Relaxed structures: R-3m RbYS2(10-14) on P212121 Ag2SiO3(011)

3 cells of RbYS2(10-14) on 2 of Ag2SiO3(011), with [20-2-1] along [100]; the film is strained by +1.8% and +0.2% in the plane and −0.2% along its normal. The learned potential PET-MAD placed the film on the substrate, for up to three pairs of terminations. DFT then relaxed up to 6 Å on each side of the interface, with the rest of the substrate held and the rest of the film rigid, and the same atoms of each slab alone.

The interface (64 Ag, 96 O, 21 Rb, 42 S, 32 Si and 21 Y atoms), relaxed in r2SCAN+rVV10:
276
Lattice="9.102 0 0 0 12.1664 0 0 0 56" pbc="T T F"
Ag 4.371 3.546 7.139
Ag 8.922 3.546 7.139
Ag 0.287 8.115 7.113
Ag 4.838 8.115 7.113
O 4.254 0.268 7.375
O 8.805 0.268 7.375
O 0.984 10.034 7.438
O 5.535 10.034 7.438
O 0.191 6.083 7.476
O 4.742 6.083 7.476
Ag 2.677 1.463 7.929
Ag 7.228 1.463 7.929
Si 0.278 11.234 8.245
Si 4.829 11.234 8.245
Ag 2.411 8.595 8.625
Ag 6.962 8.595 8.625
O 3 4.776 8.74
O 7.551 4.776 8.74
O 1.278 2.842 8.753
O 5.829 2.842 8.753
Si 4.192 5.878 8.968
Si 8.743 5.878 8.968
O 3.707 10.571 9.301
O 8.258 10.571 9.301
O 1.406 11.855 9.314
O 5.957 11.855 9.314
Si 1.903 4.03 9.678
Si 6.454 4.03 9.678
O 3.62 7.138 9.823
O 8.171 7.138 9.823
O 0.741 5.157 9.975
O 5.292 5.157 9.975
Ag 4.427 1.774 10.144
Ag 8.978 1.774 10.144
Si 2.536 11.179 10.29
Si 7.087 11.179 10.29
Ag 0.465 8.568 10.754
Ag 5.016 8.568 10.754
O 2.537 3.501 11.044
O 7.088 3.501 11.044
O 3.203 0.213 11.165
O 7.754 0.213 11.165
O 1.936 10.04 11.248
O 6.487 10.04 11.248
Ag 2.399 6.651 11.766
Ag 6.95 6.651 11.766
Ag 1.829 1.544 12.199
Ag 6.38 1.544 12.199
Ag 4.105 4.401 12.202
Ag 8.656 4.401 12.202
Ag 0.098 11.482 12.579
Ag 4.649 11.482 12.579
O 4.137 8.018 13.048
O 8.688 8.018 13.048
O 0.928 5.716 13.301
O 5.479 5.716 13.301
O 0.414 2.526 13.464
O 4.965 2.526 13.464
Ag 2.722 9.54 13.544
Ag 7.273 9.54 13.544
Si 0.231 6.968 14.074
Si 4.782 6.968 14.074
O 3.176 0.788 14.417
O 7.727 0.788 14.417
Ag 2.177 4.149 14.356
Ag 6.728 4.149 14.356
O 1.348 11.019 14.41
O 5.899 11.019 14.41
Si 4.32 1.916 14.799
Si 8.871 1.916 14.799
O 1.375 7.709 15.006
O 5.926 7.709 15.006
O 3.651 6.378 15.12
O 8.202 6.378 15.12
Si 2.044 0.004 15.327
Si 6.595 0.004 15.327
O 0.9 1.132 15.708
O 5.451 1.132 15.708
O 3.623 3.067 15.715
O 8.174 3.067 15.715
Ag 4.453 9.937 15.77
Ag 9.004 9.937 15.77
Si 2.507 7.118 16.052
Si 7.058 7.118 16.052
Ag 0.446 4.546 16.581
Ag 4.997 4.546 16.581
O 2.69 11.56 16.662
O 7.241 11.56 16.662
O 3.203 8.37 16.825
O 7.754 8.37 16.825
O 1.861 6.069 17.077
O 6.412 6.069 17.077
Ag 2.374 2.605 17.547
Ag 6.925 2.605 17.547
Ag 4.105 0.376 17.926
Ag 8.656 0.376 17.926
Ag 1.829 9.686 17.924
Ag 6.38 9.686 17.924
Ag 0.098 7.457 18.303
Ag 4.649 7.457 18.303
O 4.137 3.993 18.772
O 8.688 3.993 18.772
O 0.928 1.691 19.025
O 5.479 1.691 19.025
O 0.414 10.668 19.188
O 4.965 10.668 19.188
Ag 2.722 5.515 19.269
Ag 7.273 5.515 19.269
Si 0.231 2.943 19.798
Si 4.782 2.943 19.798
Ag 2.177 0.124 20.08
Ag 6.728 0.124 20.08
O 1.348 6.995 20.134
O 5.899 6.995 20.134
O 3.176 8.93 20.142
O 7.727 8.93 20.142
Si 4.32 10.058 20.523
Si 8.871 10.058 20.523
O 1.375 3.684 20.73
O 5.926 3.684 20.73
O 3.651 2.353 20.844
O 8.202 2.353 20.844
Si 2.044 8.146 21.051
Si 6.595 8.146 21.051
O 0.9 9.273 21.433
O 5.451 9.273 21.433
O 3.623 11.209 21.44
O 8.174 11.209 21.44
Ag 4.453 5.913 21.494
Ag 9.004 5.913 21.494
Si 2.507 3.093 21.776
Si 7.058 3.093 21.776
Ag 0.446 0.521 22.305
Ag 4.997 0.521 22.305
O 2.69 7.536 22.386
O 7.241 7.536 22.386
O 3.203 4.346 22.549
O 7.754 4.346 22.549
O 1.861 2.044 22.802
O 6.412 2.044 22.802
Ag 2.374 10.746 23.271
Ag 6.925 10.746 23.271
Ag 1.829 5.661 23.648
Ag 6.38 5.661 23.648
Ag 4.105 8.518 23.651
Ag 8.656 8.518 23.651
Ag 0.192 3.356 24.005
Ag 4.608 3.378 24.032
Ag 7.447 1.271 24.749
O 1 9.791 24.723
O 4.094 12.087 24.663
O 0.32 0.264 24.773
O 4.842 6.591 24.78
O 5.505 9.865 24.753
O 0.359 6.648 24.94
Ag 2.725 1.43 25.178
O 5.952 2.713 25.64
O 7.721 4.75 25.645
Si 0.407 11.042 25.573
Si 4.747 11.005 25.644
O 3.032 4.945 25.848
Ag 2.163 8.096 25.774
Ag 6.598 8.247 25.822
O 1.429 2.921 26.038
Si 4.287 5.975 26.15
O 8.027 10.611 26.092
Si 8.722 5.943 26.178
Si 6.575 3.905 26.529
O 3.656 10.217 26.601
O 5.776 11.643 26.757
Si 1.981 4.202 26.857
O 5.414 5.03 26.873
O 1.275 11.198 26.967
Ag 8.874 1.911 27.11
O 7.892 6.98 27.12
O 3.75 7.14 27.139
O 0.735 5.223 27.151
Si 7.183 11.084 27.429
Si 2.573 10.602 27.767
O 7.247 3.424 27.893
Ag 2.981 1.703 28.02
Ag 0.114 8.655 27.953
O 7.774 0.221 28.178
Ag 5.745 1.628 28.3
O 2.635 3.902 28.308
O 7.113 9.785 28.367
Ag 5.003 8.836 28.464
Ag 6.305 6.43 28.605
Ag 2.089 6.669 28.589
O 2.228 9.264 28.612
O 3.061 11.806 28.727
Ag 0.631 0.383 29.276
Rb 7.708 4.072 30.437
S 4.772 6.348 30.438
S 4.865 2.191 30.543
Y 2.995 4.2 30.511
S 1.074 6.287 30.818
Rb 7.586 8.437 30.799
Y 2.818 8.489 30.787
S 4.831 10.162 30.799
Y 3.154 0.108 30.923
Rb 7.252 0.012 30.951
S 1.169 2.138 30.958
S 0.991 10.509 31.123
S 2.951 4.263 33.392
S 2.902 8.307 33.538
Rb 5.644 6.286 33.62
S 3.013 0.207 33.653
Y 1.107 2.232 33.746
Rb 5.658 2.301 33.739
Y 1.086 6.268 33.725
Y 1.069 10.366 33.805
S 8.322 4.256 33.926
Rb 5.619 10.279 33.866
S 8.295 0.232 34.003
S 8.307 8.302 33.975
S 1.103 2.235 36.513
S 1.103 6.291 36.513
S 1.103 10.346 36.513
Rb 3.767 0.21 36.73
Y 8.32 0.205 36.728
Rb 3.767 4.265 36.73
Y 8.32 4.261 36.728
Rb 3.767 8.321 36.73
Y 8.32 8.316 36.728
S 6.432 2.237 36.946
S 6.432 6.293 36.946
S 6.432 10.348 36.946
S 8.338 0.208 39.493
S 8.338 4.263 39.493
S 8.338 8.319 39.493
Rb 1.899 2.237 39.711
Y 6.453 2.233 39.709
Rb 1.899 6.293 39.711
Y 6.453 6.289 39.709
Rb 1.899 10.348 39.711
Y 6.453 10.344 39.709
S 4.565 0.21 39.926
S 4.565 4.265 39.926
S 4.565 8.321 39.926
S 6.471 2.235 42.474
S 6.471 6.291 42.474
S 6.471 10.346 42.474
Rb 0.032 0.21 42.692
Y 4.586 0.205 42.689
Rb 0.032 4.265 42.692
Y 4.586 4.261 42.689
Rb 0.032 8.321 42.692
Y 4.586 8.316 42.689
S 2.698 2.237 42.907
S 2.698 6.293 42.907
S 2.698 10.348 42.907
S 4.598 0.207 45.483
S 4.598 4.263 45.483
S 4.598 8.318 45.483
Y 2.743 2.232 45.685
Rb 7.215 2.235 45.685
Y 2.743 6.288 45.685
Rb 7.215 6.29 45.685
Y 2.743 10.343 45.685
Rb 7.215 10.346 45.685
S 0.82 0.207 45.783
S 0.82 4.262 45.783
S 0.82 8.317 45.783
Y 0.696 0.206 48.417
S 2.619 2.235 48.441
Y 0.696 4.262 48.417
S 2.619 6.29 48.441
Y 0.696 8.317 48.417
S 2.619 10.346 48.441
S 8.061 2.234 48.834
S 8.061 6.289 48.834
S 8.061 10.345 48.834
Rb 5.308 0.206 48.872
Rb 5.308 4.262 48.872
Rb 5.308 8.317 48.872

The strained slab of R-3m RbYS2(10-14) alone (21 Rb, 42 S and 21 Y atoms), relaxed in r2SCAN+rVV10:
84
Lattice="9.102 0 0 0 12.1664 0 0 0 32" pbc="T T F"
Rb 7.59 0.203 6.833
Rb 7.589 4.255 6.845
Rb 7.591 8.32 6.84
S 4.838 2.235 6.876
S 4.84 6.288 6.881
S 4.837 10.345 6.878
Y 3.099 0.203 7.299
S 1.178 2.232 7.276
Y 3.102 4.259 7.299
S 1.178 6.287 7.277
Y 3.1 8.315 7.3
S 1.177 10.342 7.276
S 2.978 0.205 9.935
S 2.976 4.26 9.936
S 2.975 8.315 9.935
Y 1.055 2.23 10.028
Rb 5.685 2.233 10.036
Y 1.055 6.283 10.029
Rb 5.682 6.286 10.039
Y 1.052 10.339 10.03
Rb 5.676 10.341 10.037
S 8.299 0.203 10.232
S 8.3 4.258 10.234
S 8.297 8.315 10.233
S 1.103 2.231 12.807
S 1.103 6.286 12.807
S 1.103 10.342 12.807
Rb 3.766 0.205 13.025
Y 8.32 0.201 13.022
Rb 3.766 4.261 13.025
Y 8.32 4.256 13.022
Rb 3.766 8.316 13.025
Y 8.32 8.312 13.022
S 6.431 2.233 13.24
S 6.431 6.288 13.24
S 6.431 10.344 13.24
S 8.337 0.203 15.788
S 8.337 4.258 15.788
S 8.337 8.314 15.788
Rb 1.899 2.233 16.006
Y 6.452 2.229 16.003
Rb 1.899 6.288 16.006
Y 6.452 6.284 16.003
Rb 1.899 10.344 16.006
Y 6.452 10.34 16.003
S 4.564 0.205 16.221
S 4.564 4.261 16.221
S 4.564 8.316 16.221
S 6.47 2.231 18.769
S 6.47 6.286 18.769
S 6.47 10.342 18.769
Rb 0.032 0.205 18.987
Y 4.585 0.201 18.984
Rb 0.032 4.261 18.987
Y 4.585 4.256 18.984
Rb 0.032 8.316 18.987
Y 4.585 8.312 18.984
S 2.697 2.233 19.202
S 2.697 6.288 19.202
S 2.697 10.344 19.202
S 4.598 0.203 21.778
S 4.598 4.258 21.778
S 4.598 8.314 21.778
Y 2.742 2.228 21.98
Rb 7.215 2.23 21.98
Y 2.742 6.283 21.98
Rb 7.215 6.286 21.98
Y 2.742 10.339 21.98
Rb 7.215 10.341 21.98
S 0.819 0.202 22.078
S 0.819 4.258 22.078
S 0.819 8.313 22.078
Y 0.695 0.202 24.712
S 2.618 2.23 24.735
Y 0.695 4.257 24.712
S 2.618 6.286 24.735
Y 0.695 8.313 24.712
S 2.618 10.341 24.735
S 8.061 2.229 25.129
S 8.061 6.285 25.129
S 8.061 10.34 25.129
Rb 5.307 0.202 25.167
Rb 5.307 4.257 25.167
Rb 5.307 8.312 25.167

The interface (64 Ag, 96 O, 21 Rb, 42 S, 32 Si and 21 Y atoms), relaxed in r2SCAN+rVV10:
276
Lattice="9.102 0 0 0 12.1664 0 0 0 56" pbc="T T F"
Ag 2.48 10.631 6.768
Ag 7.031 10.631 6.768
Ag 2.22 6.231 6.98
Ag 6.771 6.231 6.98
O 0.059 6.269 7.438
O 4.611 6.269 7.438
O 4.108 11.939 7.411
O 8.659 11.939 7.411
O 0.822 9.606 7.71
O 5.373 9.606 7.71
Ag 2.729 1.306 8.025
Ag 7.28 1.306 8.025
Si 0.183 10.886 8.473
Si 4.734 10.886 8.473
O 3.141 4.556 8.69
O 7.692 4.556 8.69
Ag 2.147 8.26 8.812
Ag 6.699 8.26 8.812
O 1.329 2.659 8.879
O 5.88 2.659 8.879
Si 4.229 5.767 8.923
Si 8.78 5.767 8.923
O 1.307 11.644 9.411
O 5.858 11.644 9.411
O 3.595 10.332 9.541
O 8.146 10.332 9.541
Si 1.986 3.905 9.656
Si 6.537 3.905 9.656
O 0.882 5.129 9.838
O 5.433 5.129 9.838
O 3.561 6.944 9.861
O 8.112 6.944 9.861
Ag 4.419 1.723 10.227
Ag 8.97 1.723 10.227
Si 2.433 11.062 10.466
Si 6.984 11.062 10.466
Ag 0.338 8.42 10.927
Ag 4.889 8.42 10.927
O 2.575 3.521 11.104
O 7.126 3.521 11.104
O 3.132 0.151 11.22
O 7.683 0.151 11.22
O 1.778 9.99 11.455
O 6.329 9.99 11.455
Ag 2.325 6.505 11.754
Ag 6.877 6.505 11.754
Ag 1.829 1.544 12.284
Ag 6.38 1.544 12.284
Ag 4.105 4.401 12.286
Ag 8.656 4.401 12.286
Ag 0.098 11.482 12.663
Ag 4.649 11.482 12.663
O 4.137 8.018 13.132
O 8.688 8.018 13.132
O 0.928 5.716 13.385
O 5.479 5.716 13.385
O 0.414 2.526 13.548
O 4.965 2.526 13.548
Ag 2.722 9.54 13.629
Ag 7.273 9.54 13.629
Si 0.231 6.968 14.158
Si 4.782 6.968 14.158
Ag 2.177 4.149 14.44
Ag 6.728 4.149 14.44
O 3.176 0.788 14.501
O 7.727 0.788 14.501
O 1.348 11.019 14.494
O 5.899 11.019 14.494
Si 4.32 1.916 14.883
Si 8.871 1.916 14.883
O 1.375 7.709 15.09
O 5.926 7.709 15.09
O 3.651 6.378 15.204
O 8.202 6.378 15.204
Si 2.044 0.004 15.411
Si 6.595 0.004 15.411
O 0.9 1.132 15.793
O 5.451 1.132 15.793
O 3.623 3.067 15.8
O 8.174 3.067 15.8
Ag 4.453 9.937 15.854
Ag 9.004 9.937 15.854
Si 2.507 7.118 16.136
Si 7.058 7.118 16.136
Ag 0.446 4.546 16.665
Ag 4.997 4.546 16.665
O 2.69 11.56 16.746
O 7.241 11.56 16.746
O 3.203 8.37 16.909
O 7.754 8.37 16.909
O 1.861 6.069 17.162
O 6.412 6.069 17.162
Ag 2.374 2.605 17.631
Ag 6.925 2.605 17.631
Ag 4.105 0.376 18.011
Ag 8.656 0.376 18.011
Ag 1.829 9.686 18.008
Ag 6.38 9.686 18.008
Ag 0.098 7.457 18.387
Ag 4.649 7.457 18.387
O 4.137 3.993 18.857
O 8.688 3.993 18.857
O 0.928 1.691 19.109
O 5.479 1.691 19.109
O 0.414 10.668 19.272
O 4.965 10.668 19.272
Ag 2.722 5.515 19.353
Ag 7.273 5.515 19.353
Si 0.231 2.943 19.882
Si 4.782 2.943 19.882
Ag 2.177 0.124 20.164
Ag 6.728 0.124 20.164
O 1.348 6.995 20.219
O 5.899 6.995 20.219
O 3.176 8.93 20.226
O 7.727 8.93 20.226
Si 4.32 10.058 20.607
Si 8.871 10.058 20.607
O 1.375 3.684 20.814
O 5.926 3.684 20.814
O 3.651 2.353 20.928
O 8.202 2.353 20.928
Si 2.044 8.146 21.136
Si 6.595 8.146 21.136
O 0.9 9.273 21.517
O 5.451 9.273 21.517
O 3.623 11.209 21.524
O 8.174 11.209 21.524
Ag 4.453 5.913 21.578
Ag 9.004 5.913 21.578
Si 2.507 3.093 21.86
Si 7.058 3.093 21.86
Ag 0.446 0.521 22.39
Ag 4.997 0.521 22.39
O 2.69 7.536 22.47
O 7.241 7.536 22.47
O 3.203 4.346 22.633
O 7.754 4.346 22.633
O 1.861 2.044 22.886
O 6.412 2.044 22.886
Ag 2.374 10.746 23.355
Ag 6.925 10.746 23.355
Ag 1.829 5.661 23.732
Ag 6.38 5.661 23.732
Ag 4.105 8.518 23.735
Ag 8.656 8.518 23.735
Ag 0.046 3.52 24.128
Ag 4.703 3.495 24.248
O 8.652 12.083 24.481
O 4.237 12.109 24.629
O 0.962 9.748 24.783
O 5.527 9.789 24.899
Ag 2.785 1.513 24.952
Ag 7.144 1.508 25.03
O 0.296 6.549 24.984
O 5.149 6.729 25.051
Si 0.268 11.049 25.468
Si 4.876 11.065 25.661
O 1.526 3.238 25.78
O 3.391 5.022 26.024
Ag 2.21 8.285 25.983
Ag 6.782 8.347 26.067
O 5.937 3.038 26.244
O 7.891 4.785 26.327
O 1.488 11.796 26.27
Si 8.897 6.095 26.441
Si 4.496 6.2 26.416
O 8.296 10.535 26.598
O 6.01 11.812 26.6
Ag 0.115 2.021 26.777
Si 2.16 4.316 26.826
O 3.768 10.523 26.759
Ag 4.309 1.998 27.243
Si 6.646 4.159 27.195
O 1.094 5.484 27.28
O 8.2 7.237 27.344
O 3.759 7.351 27.27
O 5.587 5.421 27.384
Si 2.48 11.264 27.475
Si 7.353 11.513 27.527
O 8.025 0.748 27.883
O 2.946 0.485 28.19
O 2.57 3.591 28.209
Ag 0.309 8.799 28.184
Ag 5.006 8.77 28.5
O 1.809 10.276 28.524
O 7.083 3.609 28.66
O 6.957 10.694 28.852
Ag 4.993 0.023 29.079
Ag 0.338 3.809 29.076
Ag 0.953 0.903 29.194
Ag 4.354 4.304 29.186
Rb 2.414 6.957 29.955
Y 7.054 2.952 30.88
S 5.245 8.863 30.925
Y 7.131 10.903 31.05
Rb 2.539 10.807 31.104
S 5.327 0.885 31.246
S 5.266 4.973 31.227
S 8.955 0.872 31.318
Rb 2.621 2.767 31.296
S 9.034 4.923 31.275
Y 7.119 6.936 31.277
S 8.991 8.877 31.279
S 7.152 2.866 33.826
S 7.145 6.893 33.911
S 7.149 10.918 33.873
Rb 4.395 8.877 34.048
Y 8.96 0.819 34.115
Y 9.03 4.835 34.106
Y 9.049 8.926 34.087
Rb 4.489 0.789 34.221
Rb 4.416 4.879 34.194
S 1.782 2.816 34.348
S 1.776 6.879 34.318
S 1.783 10.968 34.316
S 8.975 0.805 36.864
S 8.975 4.86 36.864
S 8.975 8.915 36.864
Y 1.758 2.83 37.079
Rb 6.312 2.835 37.082
Y 1.758 6.886 37.079
Rb 6.312 6.89 37.082
Y 1.758 10.941 37.079
Rb 6.312 10.945 37.082
S 3.646 0.807 37.297
S 3.646 4.862 37.297
S 3.646 8.918 37.297
S 1.74 2.832 39.845
S 1.74 6.888 39.845
S 1.74 10.943 39.845
Y 3.625 0.803 40.06
Rb 8.179 0.807 40.063
Y 3.625 4.858 40.06
Rb 8.179 4.862 40.063
Y 3.625 8.914 40.06
Rb 8.179 8.918 40.063
S 5.513 2.834 40.278
S 5.513 6.89 40.278
S 5.513 10.945 40.278
S 3.608 0.805 42.826
S 3.608 4.86 42.826
S 3.608 8.915 42.826
Rb 0.944 2.835 43.043
Y 5.493 2.83 43.041
Rb 0.944 6.89 43.043
Y 5.493 6.886 43.041
Rb 0.944 10.945 43.043
Y 5.493 10.941 43.041
S 7.381 0.807 43.259
S 7.381 4.862 43.259
S 7.381 8.918 43.259
S 5.48 2.832 45.835
S 5.48 6.888 45.835
S 5.48 10.943 45.835
Rb 2.863 0.804 46.036
Y 7.336 0.802 46.037
Rb 2.863 4.86 46.036
Y 7.336 4.857 46.037
Rb 2.863 8.915 46.036
Y 7.336 8.912 46.037
S 0.157 2.831 46.135
S 0.157 6.887 46.135
S 0.157 10.942 46.135
S 7.46 0.804 48.792
Y 0.281 2.831 48.769
S 7.46 4.86 48.792
Y 0.281 6.887 48.769
S 7.46 8.915 48.792
Y 0.281 10.942 48.769
S 2.017 0.803 49.186
Rb 4.771 2.831 49.224
S 2.017 4.859 49.186
Rb 4.771 6.886 49.224
S 2.017 8.914 49.186
Rb 4.771 10.942 49.224

The interface (64 Ag, 96 O, 21 Rb, 42 S, 32 Si and 21 Y atoms), relaxed in r2SCAN+rVV10:
276
Lattice="9.102 0 0 0 12.1664 0 0 0 56" pbc="T T F"
Ag 2.529 10.782 6.688
Ag 7.08 10.782 6.688
Ag 3.874 8.224 6.875
Ag 8.425 8.224 6.875
O 4.176 12.051 7.315
O 8.727 12.051 7.315
O 0.881 9.734 7.548
O 5.432 9.734 7.548
O 0.366 6.529 7.757
O 4.917 6.529 7.757
Ag 2.805 1.415 7.92
Ag 7.356 1.415 7.92
Si 0.221 10.983 8.385
Si 4.772 10.983 8.385
O 3.14 4.727 8.669
O 7.691 4.727 8.669
O 1.389 2.723 8.756
O 5.939 2.723 8.756
Ag 1.955 7.893 8.775
Ag 6.506 7.893 8.775
Si 4.272 5.831 9.05
Si 8.823 5.831 9.05
O 1.353 11.684 9.333
O 5.904 11.684 9.333
O 3.623 10.373 9.397
O 8.174 10.373 9.397
Si 2.04 3.94 9.589
Si 6.591 3.94 9.589
O 0.867 5.055 9.951
O 5.418 5.055 9.951
O 3.608 6.971 10.046
O 8.159 6.971 10.046
Ag 4.46 1.817 10.156
Ag 9.011 1.817 10.156
Si 2.488 11.086 10.377
Si 7.039 11.086 10.377
Ag 0.367 8.505 10.929
Ag 4.918 8.505 10.929
O 2.687 3.428 10.985
O 7.238 3.428 10.985
O 3.18 0.166 11.151
O 7.731 0.166 11.151
O 1.847 10.011 11.368
O 6.397 10.011 11.368
Ag 2.305 6.508 11.785
Ag 6.856 6.508 11.785
Ag 1.829 1.544 12.248
Ag 6.38 1.544 12.248
Ag 4.105 4.401 12.251
Ag 8.656 4.401 12.251
Ag 0.098 11.482 12.628
Ag 4.649 11.482 12.628
O 4.137 8.018 13.097
O 8.688 8.018 13.097
O 0.928 5.716 13.35
O 5.479 5.716 13.35
O 0.414 2.526 13.513
O 4.965 2.526 13.513
Ag 2.722 9.54 13.593
Ag 7.273 9.54 13.593
Si 0.231 6.968 14.123
Si 4.782 6.968 14.123
Ag 2.177 4.149 14.405
Ag 6.728 4.149 14.405
O 3.176 0.788 14.466
O 7.727 0.788 14.466
O 1.348 11.019 14.459
O 5.899 11.019 14.459
Si 4.32 1.916 14.848
Si 8.871 1.916 14.848
O 1.375 7.709 15.055
O 5.926 7.709 15.055
O 3.651 6.378 15.169
O 8.202 6.378 15.169
Si 2.044 0.004 15.376
Si 6.595 0.004 15.376
O 0.9 1.132 15.758
O 5.451 1.132 15.758
O 3.623 3.067 15.764
O 8.174 3.067 15.764
Ag 4.453 9.937 15.819
Ag 9.004 9.937 15.819
Si 2.507 7.118 16.101
Si 7.058 7.118 16.101
Ag 0.446 4.546 16.63
Ag 4.997 4.546 16.63
O 2.69 11.56 16.711
O 7.241 11.56 16.711
O 3.203 8.37 16.874
O 7.754 8.37 16.874
O 1.861 6.069 17.127
O 6.412 6.069 17.127
Ag 2.374 2.605 17.596
Ag 6.925 2.605 17.596
Ag 4.105 0.376 17.975
Ag 8.656 0.376 17.975
Ag 1.829 9.686 17.973
Ag 6.38 9.686 17.973
Ag 0.098 7.457 18.352
Ag 4.649 7.457 18.352
O 4.137 3.993 18.822
O 8.688 3.993 18.822
O 0.928 1.691 19.074
O 5.479 1.691 19.074
O 0.414 10.668 19.237
O 4.965 10.668 19.237
Ag 2.722 5.515 19.318
Ag 7.273 5.515 19.318
Si 0.231 2.943 19.847
Si 4.782 2.943 19.847
Ag 2.177 0.124 20.129
Ag 6.728 0.124 20.129
O 1.348 6.995 20.184
O 5.899 6.995 20.184
O 3.176 8.93 20.191
O 7.727 8.93 20.191
Si 4.32 10.058 20.572
Si 8.871 10.058 20.572
O 1.375 3.684 20.779
O 5.926 3.684 20.779
O 3.651 2.353 20.893
O 8.202 2.353 20.893
Si 2.044 8.146 21.1
Si 6.595 8.146 21.1
Ag 4.453 5.913 21.543
Ag 9.004 5.913 21.543
O 0.9 9.273 21.482
O 5.451 9.273 21.482
O 3.623 11.209 21.489
O 8.174 11.209 21.489
Si 2.507 3.093 21.825
Si 7.058 3.093 21.825
Ag 0.446 0.521 22.355
Ag 4.997 0.521 22.355
O 2.69 7.536 22.435
O 7.241 7.536 22.435
O 3.203 4.346 22.598
O 7.754 4.346 22.598
O 1.861 2.044 22.851
O 6.412 2.044 22.851
Ag 2.374 10.746 23.32
Ag 6.925 10.746 23.32
Ag 1.829 5.661 23.697
Ag 6.38 5.661 23.697
Ag 4.105 8.518 23.7
Ag 8.656 8.518 23.7
Ag 4.551 3.529 24.154
Ag 0.151 3.507 24.266
O 3.921 0.112 24.476
Ag 7.506 1.294 24.64
O 5.428 9.97 24.653
O 0.949 9.829 24.832
O 0.469 6.661 24.924
O 4.98 6.702 24.894
O 0.311 0.281 25.033
Ag 2.321 1.744 25.088
Si 4.692 11.216 25.393
O 5.975 3.069 25.747
Si 0.376 11.019 25.782
O 7.885 4.888 25.914
Ag 2.217 8.314 25.918
Ag 6.689 8.358 25.853
O 3.221 5.063 26.052
O 5.879 12.004 26.235
Si 8.912 6.15 26.303
Si 4.404 6.195 26.31
O 8.012 10.559 26.348
O 3.697 10.553 26.504
Si 6.622 4.191 26.741
Ag 4.499 1.851 26.801
O 1.781 3.055 26.853
O 5.595 5.412 27.126
O 8.187 7.322 27.131
Ag 8.837 2.197 27.184
O 3.731 7.366 27.186
O 1.257 11.115 27.169
Si 2.245 4.561 27.285
O 0.915 5.506 27.33
Si 6.976 11.384 27.319
Si 2.792 11.132 27.735
O 3.201 0.523 28.022
O 7.637 0.51 28.021
O 7.101 3.55 28.131
Ag 5.041 8.747 28.167
O 6.332 10.438 28.435
Ag 0.795 8.099 28.467
O 3.005 4.678 28.708
Ag 1.905 2.1 29.006
O 2.936 10.139 28.98
Ag 5.088 3.23 29.111
Ag 5.138 0.253 29.297
Ag 0.16 11.999 29.275
Rb 7.497 5.762 29.759
Y 2.912 5.382 30.822
S 1.082 7.472 30.798
Rb 7.338 9.516 30.912
S 1.077 3.275 30.96
Y 2.921 9.478 31.053
Rb 7.441 1.644 31.186
S 4.775 7.437 31.192
S 1.03 11.492 31.367
S 4.722 3.345 31.478
S 4.807 11.569 31.543
Y 2.864 1.307 31.626
S 2.9 5.425 33.803
S 2.933 9.475 33.908
Rb 0.201 7.436 33.99
Rb 0.179 3.483 34.121
Y 4.764 7.429 34.062
S 2.908 1.385 34.188
Y 4.803 3.472 34.238
Rb 0.181 11.458 34.322
Y 4.83 11.458 34.26
S 6.661 1.388 34.41
S 6.654 5.441 34.383
S 6.667 9.457 34.37
S 4.761 3.402 36.943
S 4.761 7.458 36.943
S 4.761 11.513 36.943
Rb 2.098 1.377 37.161
Y 6.646 1.373 37.158
Rb 2.098 5.432 37.161
Y 6.646 5.428 37.158
Rb 2.098 9.488 37.161
Y 6.646 9.484 37.158
S 8.534 3.405 37.376
S 8.534 7.46 37.376
S 8.534 11.516 37.376
S 6.628 1.375 39.924
S 6.628 5.43 39.924
S 6.628 9.486 39.924
Rb 3.965 3.405 40.141
Y 8.513 3.4 40.139
Rb 3.965 7.46 40.141
Y 8.513 7.456 40.139
Rb 3.965 11.516 40.141
Y 8.513 11.511 40.139
S 1.299 1.377 40.357
S 1.299 5.432 40.357
S 1.299 9.488 40.357
S 8.495 3.402 42.905
S 8.495 7.458 42.905
S 8.495 11.513 42.905
Y 1.278 1.373 43.12
Rb 5.832 1.377 43.122
Y 1.278 5.428 43.12
Rb 5.832 5.432 43.122
Y 1.278 9.484 43.12
Rb 5.832 9.488 43.122
S 3.167 3.405 43.338
S 3.167 7.46 43.338
S 3.167 11.516 43.338
S 1.266 1.375 45.913
S 1.266 5.43 45.913
S 1.266 9.486 45.913
Y 3.121 3.399 46.116
Rb 7.751 3.402 46.115
Y 3.121 7.455 46.116
Rb 7.751 7.458 46.115
Y 3.121 11.51 46.116
Rb 7.751 11.513 46.115
S 5.044 1.374 46.213
S 5.044 5.429 46.213
S 5.044 9.485 46.213
Y 5.169 1.373 48.847
Y 5.169 5.429 48.847
Y 5.169 9.484 48.847
S 3.245 3.402 48.871
S 3.245 7.457 48.871
S 3.245 11.513 48.871
Rb 0.556 1.373 49.303
S 6.905 3.401 49.265
Rb 0.556 5.429 49.303
S 6.905 7.457 49.265
Rb 0.556 9.484 49.303
S 6.905 11.512 49.265
